Relaxed point defects in SnAg2STe2 (Cc)

Each is one defect in a periodic cell, named by the atoms that it adds and removes. Nearby atoms may have rearranged, and its site needn't be the most stable one. Unless it was free, the lattice is the bulk crystal's, which may come from another functional.

Ag in place of one Sn atom (Ag17S8Sn7Te16, charge -3), loosely relaxed in r2SCAN:
48
Lattice="6.216 -6.6563 -7.2444 6.216 6.6563 -7.2444 8.7844 -6.6563 7.345" pbc="T T T"
Sn 11.146 -1.219 -11.02
Ag 14.722 -3.153 -10.899
S 13.459 -1.067 -10.232
Te 9.792 1.127 -10.084
Te 9.821 -3.382 -9.96
Ag 13.333 -0.93 -7.731
Ag 6.47 -5.522 -7.175
Sn 9.927 1.129 -7.222
Sn 13.736 -5.519 -7.147
Ag 9.875 -3.49 -7.138
Ag 17.286 -3.495 -7.142
S 16.068 -5.619 -6.536
S 12.256 1.027 -6.533
Te 8.659 3.453 -6.473
S 8.816 -5.586 -6.445
Te 8.475 -1.179 -6.41
Te 12.515 -3.203 -6.346
Ag 4.536 1.041 -4.055
Ag 8.348 -5.665 -4.045
Ag 15.914 -5.629 -3.981
Ag 12.257 0.979 -3.972
Ag 4.724 -3.101 -3.812
Ag 15.979 -9.917 -3.558
Sn 8.736 -1.198 -3.554
Sn 12.541 -7.826 -3.503
Ag 12.269 -3.162 -3.513
S 3.49 -1.051 -3.021
S 14.87 -7.704 -2.875
S 11.05 -1.035 -2.879
Te 11.129 -10.058 -2.765
Te 7.327 -3.414 -2.76
Te 7.271 1.111 -2.773
Te 11.019 -5.555 -2.731
Te 14.914 -3.379 -2.708
Ag 3.237 -0.854 -0.543
Ag 14.542 -7.745 -0.326
Ag 11.008 -1.034 -0.283
Ag 7.22 -3.501 0.043
Sn 11.296 -5.499 0.119
Ag 14.767 -3.44 0.145
Te 13.666 -10.021 0.837
Te 9.763 -7.773 0.769
S 13.62 -5.604 0.767
Te 13.602 -1.039 0.835
Te 9.863 -3.28 0.871
Te 6.025 -1.125 0.902
Sn 9.925 -7.71 3.657
Te 8.517 -5.56 4.59

Ag in place of one Sn atom (Ag17S8Sn7Te16, charge -2, atomic moments summing to 0.7 μB), loosely relaxed in r2SCAN:
48
Lattice="6.216 -6.6563 -7.2444 6.216 6.6563 -7.2444 8.7844 -6.6563 7.345" pbc="T T T"
Sn 11.162 -1.215 -11.005
Ag 14.73 -3.164 -10.89
S 13.474 -1.074 -10.211
Te 9.784 1.116 -10.066
Te 9.799 -3.382 -9.983
Ag 13.338 -0.931 -7.709
Ag 6.42 -5.483 -7.207
Ag 9.854 -3.527 -7.18
Sn 9.943 1.143 -7.21
Sn 13.741 -5.511 -7.145
Ag 17.276 -3.484 -7.149
S 8.759 -5.592 -6.471
S 16.071 -5.614 -6.522
S 12.271 1.033 -6.511
Te 8.665 3.464 -6.453
Te 12.471 -3.208 -6.358
Te 8.504 -1.181 -6.411
Ag 8.378 -5.696 -4.053
Ag 4.547 1.042 -4.051
Ag 15.914 -5.646 -3.97
Ag 12.239 0.974 -3.954
Ag 4.715 -3.119 -3.781
Ag 15.968 -9.904 -3.58
Sn 8.747 -1.18 -3.558
Sn 12.536 -7.82 -3.517
Ag 12.279 -3.157 -3.533
S 3.503 -1.052 -3.017
S 14.857 -7.71 -2.861
S 11.054 -1.047 -2.863
Te 7.318 -3.429 -2.817
Te 7.263 1.113 -2.765
Te 11.14 -10.071 -2.736
Te 11.019 -5.547 -2.745
Te 14.913 -3.389 -2.712
Ag 3.245 -0.857 -0.54
Ag 14.577 -7.728 -0.312
Ag 11.01 -1.03 -0.271
Ag 7.226 -3.516 -0.004
Sn 11.298 -5.494 0.108
Ag 14.785 -3.44 0.127
Te 13.664 -9.994 0.845
Te 9.761 -7.766 0.807
S 13.617 -5.59 0.768
Te 13.609 -1.045 0.844
Te 9.847 -3.276 0.857
Te 6.036 -1.132 0.882
Sn 9.932 -7.719 3.686
Te 8.524 -5.543 4.58

Sn in place of one S atom (Ag16S7Sn9Te16, charge -2), loosely relaxed in r2SCAN:
48
Lattice="6.216 -6.6563 -7.2444 6.216 6.6563 -7.2444 8.7844 -6.6563 7.345" pbc="T T T"
Sn 11.066 -1.088 -10.888
Te 9.792 -3.402 -10.085
S 13.374 -1.154 -10.118
Te 9.628 1.081 -9.88
Ag 13.135 -0.848 -7.647
Ag 10.087 -3.894 -7.364
Sn 6.324 -5.572 -7.185
Sn 13.791 -5.562 -7.188
Ag 17.122 -3.459 -7.18
Ag 6.166 3.417 -7.124
Sn 9.634 1.346 -6.861
Te 8.777 4.262 -6.603
S 16.084 -5.637 -6.477
Te 8.722 -1.559 -6.497
Te 12.578 -3.258 -6.357
S 12.097 1.042 -6.43
Sn 8.978 -6.121 -6.185
Ag 4.784 1.11 -4.115
Ag 15.9 -5.69 -3.94
Ag 12.043 0.922 -3.891
Ag 8.486 3.566 -3.897
Ag 4.714 -3.413 -3.755
Sn 8.685 -1.341 -3.691
Ag 15.929 -9.863 -3.605
Ag 8.431 -5.712 -3.56
Sn 12.563 -7.858 -3.455
Ag 12.31 -3.2 -3.543
S 3.548 -1.122 -3.487
S 10.974 -1.163 -2.895
Te 7.408 1.1 -2.86
Te 11.043 -10.049 -2.758
S 14.861 -7.727 -2.762
Te 14.924 -3.397 -2.663
Te 11.107 -5.565 -2.626
Te 7.236 -3.414 -2.627
Ag 3.593 0.29 -1.494
Ag 10.747 -1.071 -0.367
Ag 14.854 -7.753 -0.126
Sn 11.481 -5.512 0.198
Ag 7.114 -3.566 0.178
Te 9.71 -7.699 0.738
S 13.875 -5.52 0.716
Te 13.553 -10.01 0.808
Te 9.845 -3.375 0.848
Te 6.077 -1.122 0.947
Te 13.351 -1.051 0.857
Sn 9.922 -7.81 3.577
Te 8.46 -5.575 4.481

Sn in place of one Te atom (Ag16S8Sn9Te15, charge -2), loosely relaxed in r2SCAN:
48
Lattice="6.216 -6.6563 -7.2444 6.216 6.6563 -7.2444 8.7844 -6.6563 7.345" pbc="T T T"
Ag 14.703 -3.206 -10.899
Sn 11.215 -1.116 -10.805
S 13.543 -1.066 -10.15
Te 9.891 -3.421 -10.093
Te 9.796 1.172 -10.04
Ag 13.308 -0.972 -7.596
Ag 9.726 -3.584 -7.279
Sn 6.229 -5.507 -7.203
Sn 13.77 -5.417 -7.211
Ag 17.242 -3.526 -7.192
Sn 9.972 0.95 -7.093
Sn 8.404 -1.336 -6.676
S 8.546 -5.681 -6.548
S 12.363 1.147 -6.541
Te 8.715 3.365 -6.452
S 16.077 -5.62 -6.446
Te 12.281 -3.24 -6.38
Ag 12.061 0.935 -4.055
Ag 4.715 0.982 -4.083
Ag 8.328 -5.621 -3.999
Ag 15.941 -5.658 -3.908
Sn 8.79 -1.201 -3.872
Sn 12.467 -7.813 -3.579
Ag 4.85 -3.136 -3.64
Ag 12.259 -3.11 -3.575
Ag 16.01 -9.813 -3.469
S 3.585 -1.036 -2.998
S 14.783 -7.693 -2.882
Te 11.13 -10.068 -2.76
Te 11.014 -5.516 -2.762
S 11.039 -1.032 -2.849
Te 7.329 1.053 -2.797
Te 14.886 -3.389 -2.701
Te 7.439 -3.343 -2.721
Ag 3.409 -1.025 -0.469
Ag 14.726 -7.584 -0.35
Ag 10.904 -0.966 -0.348
Sn 11.236 -5.437 0.101
Ag 14.857 -3.541 0.143
Ag 7.311 -3.388 0.057
S 13.572 -5.629 0.719
Te 6.029 -1.031 0.815
Te 13.66 -9.905 0.882
Te 9.801 -7.773 0.869
Te 13.569 -1.151 0.918
Te 9.915 -3.191 0.958
Sn 10.038 -7.815 3.72
Te 8.541 -5.547 4.525

Sn in place of one Te atom (Ag16S8Sn9Te15, charge -1, atomic moments summing to 0.5 μB), loosely relaxed in r2SCAN:
48
Lattice="6.216 -6.6563 -7.2444 6.216 6.6563 -7.2444 8.7844 -6.6563 7.345" pbc="T T T"
Ag 14.723 -3.177 -10.882
Sn 11.221 -1.113 -10.813
S 13.545 -1.058 -10.154
Te 9.884 -3.419 -10.122
Te 9.796 1.179 -10.057
Ag 13.327 -0.94 -7.615
Ag 9.806 -3.667 -7.34
Sn 6.23 -5.515 -7.226
Sn 13.716 -5.45 -7.195
Ag 17.25 -3.499 -7.218
Sn 9.935 1.013 -7.126
Sn 8.45 -1.392 -6.657
S 8.539 -5.677 -6.532
S 16.033 -5.561 -6.473
S 12.316 1.123 -6.536
Te 12.337 -3.204 -6.353
Te 8.687 3.389 -6.43
Ag 4.7 0.955 -4.082
Ag 8.331 -5.621 -3.98
Ag 12.075 0.933 -4.04
Ag 15.962 -5.643 -3.925
Sn 8.776 -1.191 -3.779
Sn 12.485 -7.808 -3.555
Ag 4.852 -3.13 -3.649
Ag 16.008 -9.827 -3.51
Ag 12.257 -3.105 -3.529
S 3.58 -1.046 -2.985
S 14.817 -7.692 -2.913
Te 11.144 -10.065 -2.772
Te 11.022 -5.519 -2.752
S 11.042 -1.025 -2.832
Te 7.31 1.105 -2.787
Te 7.425 -3.355 -2.706
Te 14.887 -3.389 -2.71
Ag 3.402 -1.016 -0.463
Ag 14.684 -7.644 -0.375
Ag 10.861 -0.949 -0.322
Sn 11.273 -5.473 0.094
Ag 14.843 -3.498 0.125
Ag 7.294 -3.423 0.066
S 13.617 -5.625 0.723
Te 6.028 -1.072 0.85
Te 13.661 -9.905 0.891
Te 9.799 -7.768 0.865
Te 9.928 -3.246 0.923
Te 13.544 -1.126 0.913
Sn 10.036 -7.816 3.721
Te 8.542 -5.547 4.515

Sn in place of one Ag atom (Ag15S8Sn9Te16, charge +1), loosely relaxed in r2SCAN:
48
Lattice="6.216 -6.6563 -7.2444 6.216 6.6563 -7.2444 8.7844 -6.6563 7.345" pbc="T T T"
Ag 14.731 -3.143 -10.835
Sn 11.313 -1.173 -10.664
Te 9.85 -3.422 -10.061
S 13.631 -1.044 -10.019
Te 9.761 1.107 -10.048
Ag 13.438 -0.987 -7.499
Ag 9.738 -3.473 -7.278
Sn 6.279 -5.481 -7.173
Sn 13.591 -5.523 -7.236
Ag 17.225 -3.595 -7.167
Sn 10.037 1.186 -7.206
Te 8.446 -1.097 -6.604
S 12.371 1.107 -6.564
S 8.601 -5.578 -6.54
S 15.923 -5.646 -6.471
Te 12.342 -3.254 -6.386
Te 8.652 3.385 -6.389
Ag 12.08 1.033 -4.055
Ag 8.345 -5.711 -4.04
Ag 4.602 0.951 -4.046
Ag 15.88 -5.67 -3.894
Sn 8.549 -1.196 -3.769
Ag 4.734 -3.151 -3.629
Ag 12.225 -3.207 -3.583
Ag 16.013 -9.825 -3.529
Sn 12.472 -7.828 -3.54
S 10.911 -1.084 -3.24
S 14.795 -7.724 -2.906
S 3.556 -1.054 -2.92
Te 10.983 -5.546 -2.764
Te 7.354 -3.441 -2.794
Te 7.238 1.134 -2.845
Te 11.125 -10.075 -2.726
Te 14.841 -3.386 -2.743
Sn 11.295 -0.718 -0.544
Ag 14.573 -7.659 -0.394
Ag 3.337 -0.985 -0.411
Ag 14.887 -3.692 0.015
Ag 7.336 -3.403 0.001
Sn 11.27 -5.466 0.066
S 13.567 -5.646 0.772
Te 9.994 -3.099 0.832
Te 13.63 -9.922 0.918
Te 9.841 -7.764 0.902
Te 5.964 -1.143 0.85
Te 13.901 -1.245 1.097
Sn 10.023 -7.794 3.763
Te 8.52 -5.532 4.549
